Relaxed structures: amorphous Si91O9 at 2.122 g/cm³

A learned potential made each cell by melting and quenching, and DFT then relaxed it at 0 K.

A cell of the glass, at a fixed density (9 O and 91 Si atoms), relaxed in r2SCAN+rVV10:
100
Lattice="12.8314 0 0 0 12.8314 0 0 0 12.8314" pbc="T T T"
Si 5.302 5.071 0.259
Si 2.392 7.824 0.667
Si 7.576 5.706 0.855
Si 11.735 8.346 0.914
Si 2.362 10.113 1.2
Si 11.326 12.287 1.196
Si 1.534 3.782 1.383
Si 7.567 11.459 1.468
Si 1.821 1.453 1.602
Si 9.022 3.906 1.553
Si 6.261 9.433 1.738
Si 12.83 10.39 1.833
Si 6.229 0.542 2.005
Si 12.353 1.404 1.995
Si 3.539 4.871 1.968
Si 7.479 7.492 2.501
Si 9.557 11.855 2.676
Si 2.38 6.814 2.791
Si 11.327 6.999 2.762
Si 4.23 10.074 2.823
Si 7.862 2.25 2.901
Si 12.622 3.65 2.962
Si 10.554 4.765 3.129
Si 4.588 12.344 3.57
Si 9.499 8.104 3.691
Si 2.596 0.72 3.798
Si 4.299 4.123 4.029
Si 9.484 0.921 4.089
Si 0.377 7.035 4.135
Si 11.921 1.32 4.347
Si 6.64 3.809 4.291
Si 3.579 8.209 4.268
Si 10.203 10.288 4.254
Si 12.584 10.521 4.297
Si 6.884 6.203 4.447
Si 0.69 12.615 5.045
Si 0.555 3.144 5.12
Si 4.66 6.263 5.076
Si 2.888 2.623 5.22
Si 6.739 10.16 5.154
Si 9.988 4.785 5.484
Si 8.784 6.909 5.64
Si 5.448 12.086 5.712
Si 11.882 6.072 5.811
Si 0.513 8.825 5.778
Si 8.85 10.782 6.091
Si 8.911 0.489 6.332
Si 2.832 8.85 6.442
Si 6.343 3.125 6.555
O 1.031 12.809 6.674
Si 0.565 4.758 6.809
O 2.013 5.552 6.76
Si 4.892 10.088 6.779
Si 6.676 0.822 6.905
Si 9.704 2.821 7.035
Si 3.638 5.628 7.108
Si 11.481 7.953 7.148
Si 9.194 8.747 7.225
Si 4.157 3.336 7.295
Si 0.597 0.234 8.222
Si 7.884 3.736 8.222
O 12.091 1.137 8.333
O 8.018 5.361 8.502
Si 3.523 7.557 8.486
Si 11.224 2.464 8.801
O 0.317 11.588 8.832
Si 12.537 4.434 8.938
Si 5.33 9.152 8.915
Si 11.218 6.473 9.007
O 1.713 0.989 9.14
Si 7.791 8.511 9.184
Si 6.304 0.928 9.256
Si 4.533 2.485 9.52
Si 8.809 6.377 9.535
O 12.351 9.41 10.072
Si 2.421 1.945 10.306
Si 7.715 2.575 10.262
Si 12.731 10.97 10.266
Si 1.423 4.237 10.522
Si 2.568 6.499 10.523
Si 11.785 7.99 10.679
O 11.441 11.793 10.807
Si 10.021 2.092 10.924
Si 4.751 10.444 10.923
Si 6.157 12.338 11.099
O 1.175 11.048 11.255
Si 8.087 9.287 11.401
Si 5.717 3.194 11.53
Si 10.4 12.601 11.811
Si 9.148 5.889 11.86
Si 2.652 11.256 11.971
Si 8.206 11.559 11.996
Si 0.535 6.996 12.221
Si 4.279 7.019 12.195
Si 9.982 8.112 12.163
Si 5.842 8.872 12.291
Si 2.893 0.753 12.409
Si 10.52 3.944 12.419
Si 0.136 4.624 12.476
Si 5.246 1.096 12.655

A cell of the glass, at a fixed density (9 O and 91 Si atoms), relaxed in r2SCAN+rVV10:
100
Lattice="12.8314 0 0 0 12.8314 0 0 0 12.8314" pbc="T T T"
Si 11.058 12.252 0.028
Si 3.532 9.526 0.305
Si 0.309 7.385 0.413
O 7.836 9.327 0.438
Si 5.648 5.942 0.464
O 11.541 7.151 0.537
Si 8.508 12.794 0.619
Si 3.347 5.767 0.938
Si 3.736 0.464 1.441
O 9.16 7.185 1.352
Si 8.06 8.334 1.741
Si 10.644 6.787 1.822
Si 2.213 2.203 1.999
Si 5.694 3.271 2.015
Si 3.216 7.832 1.986
O 10.772 5.197 2.072
Si 3.229 11.118 2.072
Si 11.816 12.254 2.375
Si 3.528 4.076 2.513
Si 1.025 8.422 2.485
Si 5.664 0.959 2.627
Si 6.367 6.814 2.575
O 11.017 2.777 2.873
Si 1.012 10.867 2.918
Si 7.91 12.739 2.968
O 11.088 7.541 3.224
Si 10.774 4.296 3.441
Si 6.688 4.643 3.622
Si 11.686 1.496 3.719
Si 8.712 9.364 3.683
Si 10.069 11.337 3.66
Si 4.694 7.938 3.78
Si 4.685 10.275 3.943
Si 6.958 10.854 4.093
Si 12.484 7.471 4.207
Si 1.087 1.905 4.252
Si 8.772 4.741 4.625
Si 3.258 4.708 4.755
Si 5.172 1.33 4.901
Si 8.564 7.24 4.987
Si 7.499 1.179 5.103
Si 12.318 5.171 5.064
Si 5.19 3.588 5.307
Si 1.372 11.004 5.311
Si 1.321 3.823 5.649
Si 3.878 6.745 5.688
Si 10.581 1.473 5.822
Si 10.102 11.981 5.896
Si 3.655 10.798 6.03
Si 7.794 11.892 6.031
Si 1.104 0.42 6.125
Si 0.33 8.983 6.066
Si 8.733 2.901 6.196
Si 4.505 0.02 6.776
Si 7.183 7.18 6.848
Si 9.853 7.109 6.936
Si 2.17 7.741 6.942
Si 11.029 5.14 7.069
Si 12.129 1.069 7.493
Si 5.435 3.658 7.637
Si 5.284 5.972 7.571
Si 2.654 0.775 7.911
Si 11.238 11.802 7.987
Si 1.527 3.891 8.082
Si 3.335 9.473 8.05
Si 7.353 11.072 8.119
Si 12.385 9.792 8.175
Si 7.648 3.145 8.365
Si 6.981 8.839 8.407
Si 1.485 6.191 8.589
Si 3.497 2.846 8.844
Si 10.771 8.181 8.813
Si 5.713 12.583 8.797
Si 12.058 6.267 8.941
Si 8.621 7.273 9.088
Si 12.612 2.598 9.233
Si 10.902 4.306 9.308
O 10.328 11.881 9.382
Si 1.549 10.236 9.459
Si 8.536 4.946 9.745
Si 5.063 8.774 9.66
Si 8.738 11.879 9.736
Si 7.464 1.125 9.76
Si 4.871 6.466 9.881
Si 1.922 12.532 9.929
Si 4.203 12.034 10.547
Si 2.603 6.576 10.605
O 8.444 10.897 11.039
Si 0.289 1.264 11.222
Si 6.605 5.453 11.219
Si 3.696 2.8 11.354
Si 1.99 8.827 11.358
Si 5.234 10.175 11.596
O 0.511 8.485 12.041
Si 4.628 0.791 12.119
Si 6.949 1.397 12.091
Si 5.776 3.506 12.368
Si 1.527 5.407 12.383
Si 7.534 10.736 12.423
Si 1.584 2.929 12.503

A cell of the glass, at a fixed density (9 O and 91 Si atoms), relaxed in r2SCAN+rVV10:
100
Lattice="12.8314 0 0 0 12.8314 0 0 0 12.8314" pbc="T T T"
Si 10.506 6.545 0.032
Si 9.701 10.347 0.151
Si 3.823 0.831 0.263
Si 3.062 4.793 0.379
Si 7.808 11.874 0.404
Si 4.782 2.992 0.503
Si 8.824 8.163 0.495
Si 1.592 1.294 0.874
Si 9.905 4.425 0.89
Si 4.452 6.654 0.878
Si 8.218 1.328 1.008
Si 12.599 6.969 1.03
Si 11.556 2.731 1.07
Si 6.114 10.385 1.193
Si 2.873 8.388 1.531
Si 0.973 11.974 1.699
Si 4.584 12.008 1.832
Si 1.26 5.237 1.857
Si 10.266 1.181 2.205
Si 6.452 2.458 2.207
Si 0.697 2.995 2.33
Si 10.582 10.062 2.332
Si 2.762 10.703 2.554
Si 11.633 12.092 2.648
Si 5.831 6.366 2.762
Si 8.69 8.693 2.9
Si 11.948 8.19 2.992
Si 6.35 8.775 3.051
Si 9.47 4.88 3.311
Si 2.173 6.879 3.278
Si 5.723 0.515 3.368
Si 7.058 4.387 3.547
Si 10.042 7.113 4.019
O 4.523 1.049 4.4
Si 4.168 6.594 4.397
Si 10.02 1.55 4.541
Si 0.102 2.403 4.517
Si 11.951 0.257 4.715
Si 0.908 8.289 4.65
Si 2.697 9.941 4.721
Si 10.853 3.658 4.856
Si 4.765 8.801 4.931
O 8.471 1.258 4.989
Si 7.352 0.078 5.126
O 8.165 11.574 5.64
Si 5.85 3.789 5.664
Si 5.003 1.529 5.911
O 6.314 0.581 6.293
Si 4.126 5.306 6.322
Si 10.552 7.181 6.413
Si 1.384 2.099 6.529
Si 0.097 7.525 6.786
Si 3.042 11.004 6.784
O 10.661 11.28 6.789
Si 12.047 12.186 6.85
Si 10.896 4.832 6.905
Si 9.049 11.345 6.999
Si 3.216 0.59 7.063
Si 4.906 9.372 7.244
Si 2.309 4.107 7.302
Si 7.111 3.773 7.613
O 8.679 9.887 7.622
Si 0.292 5.317 7.677
Si 4.661 7.049 7.93
Si 0.998 11.021 7.908
O 8.784 12.665 7.92
Si 12.543 1.403 8.124
Si 9.499 8.535 8.138
Si 9.282 3.728 8.24
Si 6.673 5.897 8.609
Si 0.554 8.881 8.711
Si 3.141 1.041 9.379
Si 3.294 3.419 9.368
Si 1.046 12.806 9.405
Si 8.854 0.154 9.52
Si 5.666 3.843 9.46
Si 8.456 7.059 9.668
Si 11.265 8.839 9.715
Si 12.71 5.05 10.001
O 7.332 12.76 10.047
Si 12.001 2.71 10.098
Si 3.735 6.704 10.119
O 9.77 11.792 10.126
Si 9.631 2.408 10.167
Si 2.236 8.498 10.446
Si 10.81 6.622 10.545
Si 2.282 4.939 10.882
Si 10.817 10.835 10.968
Si 4.238 12.629 11.027
Si 3.366 10.415 11.327
Si 6.513 11.986 11.253
Si 12.715 12.149 11.297
Si 7.224 7.89 11.571
Si 6.256 3.962 11.728
Si 5.549 6.305 11.713
Si 5.739 9.784 11.745
Si 12.641 1.554 12.112
Si 8.476 3.108 12.228
Si 1.216 8.417 12.646
Si 1.284 10.763 12.562

A cell of the glass, at a fixed density (9 O and 91 Si atoms), relaxed in r2SCAN+rVV10:
100
Lattice="12.8314 0 0 0 12.8314 0 0 0 12.8314" pbc="T T T"
Si 11.988 6.362 0.048
Si 10.489 8.164 0.036
Si 7.939 2.674 0.285
Si 12.404 1.017 0.722
Si 8.589 6.844 0.687
Si 9.288 4.559 0.752
Si 3.078 6.6 1.033
Si 1.006 10.089 1.071
Si 10.389 0.025 1.358
Si 6.665 12.265 1.438
Si 3.118 12.775 1.403
Si 4.635 3.519 1.708
Si 6.573 7.781 1.735
Si 2.215 3.539 1.751
Si 11.821 9.017 1.805
Si 8.367 0.957 2.001
Si 1.407 1.404 2.173
O 10.098 4.187 2.173
Si 5.017 1.055 2.322
Si 12.281 6.665 2.353
Si 4.895 6.063 2.458
Si 1.627 5.693 2.65
Si 10.62 10.914 2.696
Si 6.549 10.107 2.755
Si 2.465 10.86 2.884
Si 10.608 5.277 3.271
O 1.198 0.974 3.766
Si 8.552 10.791 3.838
O 9.286 6.022 3.93
Si 4.702 10.9 4.084
Si 8.069 0.265 4.238
Si 3.233 6.415 4.277
Si 1.123 12.24 4.329
O 11.32 4.484 4.517
Si 2.326 8.628 4.509
Si 5.647 0.249 4.588
Si 11.664 11.663 4.645
Si 10.03 0.39 5.542
Si 9.015 6.527 5.456
O 8.769 8.104 5.483
O 12.78 6.386 5.595
Si 9.138 9.678 5.849
Si 11.634 5.276 5.905
Si 0.413 7.985 5.852
Si 3.68 9.928 5.978
O 7.752 5.792 6.149
Si 11.586 9.794 6.11
O 10.325 6.142 6.349
Si 2.048 11.695 6.432
Si 3.279 6.005 6.73
Si 5.353 0.695 7.017
O 11.916 4.164 7.038
Si 5.355 9.182 7.575
Si 7.612 10.149 7.625
Si 0.098 11.015 7.648
Si 7.289 5.853 7.747
Si 9.492 0.437 7.795
Si 1.683 7.604 7.801
Si 5.154 6.846 7.897
Si 3.187 0.176 7.985
Si 7.24 12.424 8.153
Si 5.265 2.704 8.308
Si 3.365 4.142 8.289
Si 11.24 3.686 8.491
Si 2.041 2.154 8.812
Si 7.208 3.816 8.813
Si 9.211 2.559 8.868
Si 11.61 12.653 8.856
Si 1.547 9.771 9.052
Si 0.101 6.652 9.321
Si 12.576 1.986 9.438
Si 8.748 6.846 9.367
Si 8.656 9.178 9.541
Si 10.826 5.586 9.751
Si 4.95 9.912 9.763
Si 3.179 11.406 9.814
Si 4.288 5.791 9.962
Si 12.706 8.727 10.197
Si 6.841 0.374 10.374
Si 5.064 1.839 10.579
Si 6.271 4.727 10.832
Si 10.61 9.459 10.858
Si 2.795 1.755 10.987
Si 11.388 11.619 10.954
Si 8.731 1.692 11.061
Si 4.062 8.202 11.098
Si 6.926 9.755 11.052
Si 7.584 6.509 11.404
Si 0.926 6.981 11.577
Si 12.414 2.652 11.77
Si 2.72 5.481 11.771
Si 10.965 4.547 11.897
Si 2.532 12.477 11.862
Si 9.604 12.573 12.025
Si 7.376 11.756 12.084
Si 1.782 3.404 12.272
Si 6.028 8 12.295
Si 5.746 3.149 12.462
Si 0.362 11.898 12.467
Si 2.347 8.522 12.692

A cell of the glass, at a fixed density (9 O and 91 Si atoms), relaxed in r2SCAN+rVV10:
100
Lattice="12.8314 0 0 0 12.8314 0 0 0 12.8314" pbc="T T T"
Si 1.084 7.409 0.021
Si 0.42 0.076 0.191
Si 2.335 1.65 0.336
Si 8.963 5.564 0.278
Si 9.545 11.589 0.558
Si 7.207 1.144 0.693
Si 5.583 12.213 0.728
Si 6.347 9.805 0.825
Si 3.222 6.94 0.962
Si 12.431 9.04 0.99
Si 1.139 10.867 1.094
Si 9.404 1.953 1.532
Si 6.4 3.347 1.474
Si 4.215 9.05 1.493
Si 11.157 0.288 1.554
Si 1.174 3.347 1.565
Si 3.755 0.486 1.801
Si 2.95 4.902 2.001
O 11.566 8.592 2.32
Si 8.02 10.675 2.272
Si 9.549 5.728 2.677
Si 2.427 11.723 2.845
O 9.181 9.771 3.016
Si 8.152 3.16 3.145
Si 4.773 3.993 3.131
O 11.041 5.141 3.054
O 9.518 7.233 3.313
Si 10.314 8.661 3.347
O 8.536 4.746 3.522
Si 4.145 10.298 3.529
Si 4.057 1.86 3.689
Si 11.938 0.614 3.849
Si 0.229 2.786 3.777
Si 6.295 11.317 4.058
Si 11.81 4.727 4.466
Si 1.244 12.669 4.594
O 0.044 5.958 4.778
O 10.988 9.044 4.757
Si 5.659 0.718 4.913
O 3.666 9.542 4.915
Si 2.103 1.968 4.99
O 1.272 8.425 5.038
Si 7.618 2.007 5.232
Si 5.199 5.334 5.182
Si 0.952 6.943 5.727
Si 2.357 9.355 5.903
Si 10.834 0.372 6.014
Si 3.266 6.386 6.157
Si 7.074 10.761 6.272
Si 8.444 0.063 6.393
Si 11.024 9.377 6.372
Si 10.481 4.206 6.595
Si 1.512 11.424 6.553
Si 8.118 3.652 6.948
Si 6.809 5.614 7.035
Si 11.697 2.254 7.129
Si 3.062 2.404 7.145
Si 4.087 4.423 7.051
Si 8.784 9.314 7.106
Si 12.046 11.451 7.068
Si 4.867 0.759 7.16
Si 12.28 7.673 7.439
Si 3.599 8.216 7.61
Si 5.064 10.134 7.861
Si 8.443 7.118 7.968
Si 3.433 11.929 7.957
Si 10.649 6.093 8.11
Si 7.087 0.612 8.298
Si 5.23 5.353 8.836
Si 7.62 2.716 9.202
Si 1.929 3.111 9.195
Si 11.14 1.596 9.305
Si 8.991 10.003 9.34
Si 11.871 12.17 9.325
Si 12.746 8.528 9.62
Si 3.599 6.996 9.787
Si 7.535 11.769 9.947
Si 2.14 5.2 10.098
Si 3.091 0.108 10.161
Si 8.178 7.976 10.241
Si 11.153 10.173 10.206
Si 5.662 10.373 10.171
Si 11.517 6.621 10.336
Si 0.165 2.313 10.542
Si 5.841 3.724 10.489
Si 0.795 0.074 10.706
Si 9.362 2.144 10.704
Si 3.529 2.418 10.925
Si 1.965 8.507 10.968
Si 6.309 8.591 11.544
Si 0.35 5.568 11.607
Si 4.35 11.655 11.597
Si 8.443 0.206 11.727
Si 9.808 7.382 11.803
Si 4.886 6.694 12.003
Si 10.629 9.604 12.414
Si 12.46 3.569 12.526
Si 6.576 4.947 12.517
Si 2.883 10.1 12.54
Si 10.038 3.466 12.613

A cell of the glass, at a fixed density (9 O and 91 Si atoms), relaxed in r2SCAN+rVV10:
100
Lattice="12.8314 0 0 0 12.8314 0 0 0 12.8314" pbc="T T T"
Si 0.556 0.565 0.04
O 4.528 2.486 0.028
Si 11.331 1.918 0.138
Si 5.917 8.826 0.219
Si 2.913 2.628 0.366
Si 6.109 11.145 0.408
Si 5.657 3.451 0.732
Si 1.009 5.919 0.871
Si 11.57 8.407 1.19
O 6.85 2.517 1.325
Si 9.899 6.598 1.345
Si 2.852 10.685 1.346
Si 11.411 10.674 1.414
Si 7.975 12.169 1.58
Si 0.698 11.786 1.794
O 2.851 2.63 2.023
O 4.93 4.194 2.001
Si 11.798 5.361 2.058
Si 11.639 3.08 2.223
Si 6.171 8.339 2.595
O 7.206 0.308 2.703
Si 3.584 8.77 2.744
Si 6.732 1.845 2.83
Si 2.073 6.916 2.75
Si 4.097 3.149 2.946
Si 9.577 10.991 2.857
Si 8.062 6.804 2.97
Si 0.18 8.325 3.151
O 5.142 1.933 3.267
Si 0.346 0.122 3.817
Si 8.266 9.084 3.763
Si 10.309 2.249 3.947
Si 0.474 2.515 3.879
Si 10.716 12.733 4.106
Si 12.032 6.407 4.178
O 3.573 3.859 4.275
Si 2.031 9.588 4.348
Si 8.125 2.881 4.362
Si 8.101 5.181 4.843
Si 1.376 6.09 4.93
Si 2.072 3.8 5.018
Si 1.971 11.881 5.18
Si 10.208 6.056 5.688
Si 11.859 2.777 5.781
Si 9.152 8.194 5.858
Si 3.789 0.419 6.075
Si 1.837 8.159 6.197
Si 9.903 0.279 6.258
Si 7.986 1.705 6.406
Si 6.092 0.099 6.454
Si 10.627 9.724 6.72
Si 2.786 2.505 6.863
Si 6.586 4.971 6.86
Si 11.956 0.861 7.216
Si 11.554 4.709 7.241
Si 0.059 9.634 7.191
Si 0.766 11.941 7.178
Si 6.892 10.82 7.385
Si 9.159 11.357 7.498
Si 4.433 4.005 7.627
Si 7.607 8.571 7.58
Si 3.676 7.811 7.777
Si 5.939 6.983 7.89
Si 7.975 3.426 8.126
Si 4.535 0.127 8.386
Si 2.952 5.766 8.652
Si 0.574 5.475 8.755
Si 2.172 12.544 9.025
Si 10.091 4.277 9.061
Si 2.242 2.132 9.226
Si 4.683 2.346 9.3
Si 5.482 10.969 9.269
Si 11.562 0.86 9.526
Si 12.442 9.39 9.475
Si 9.644 12.34 9.507
Si 3.76 9.348 9.586
Si 8.731 8.475 9.715
Si 6.959 2.599 10.093
Si 10.101 6.479 10.056
Si 5.956 6.301 10.193
Si 12.39 7.141 10.181
Si 0.78 3.705 10.306
Si 10.307 10.175 10.292
Si 1.604 10.518 10.318
Si 11.399 2.894 10.699
Si 8.045 0.623 10.816
Si 3.662 6.029 10.925
Si 12.77 12.281 10.979
Si 6.592 11.708 11.149
Si 7.224 4.623 11.292
Si 7.321 7.769 11.487
Si 3.882 8.267 11.728
Si 2.136 4.545 12.122
Si 8.946 6.114 12.053
Si 10.812 11.439 12.159
Si 0.3 7.738 12.411
Si 1.978 9.445 12.405
O 6.232 4.594 12.625
O 1.998 1.384 12.72
Si 9.398 0.418 12.764
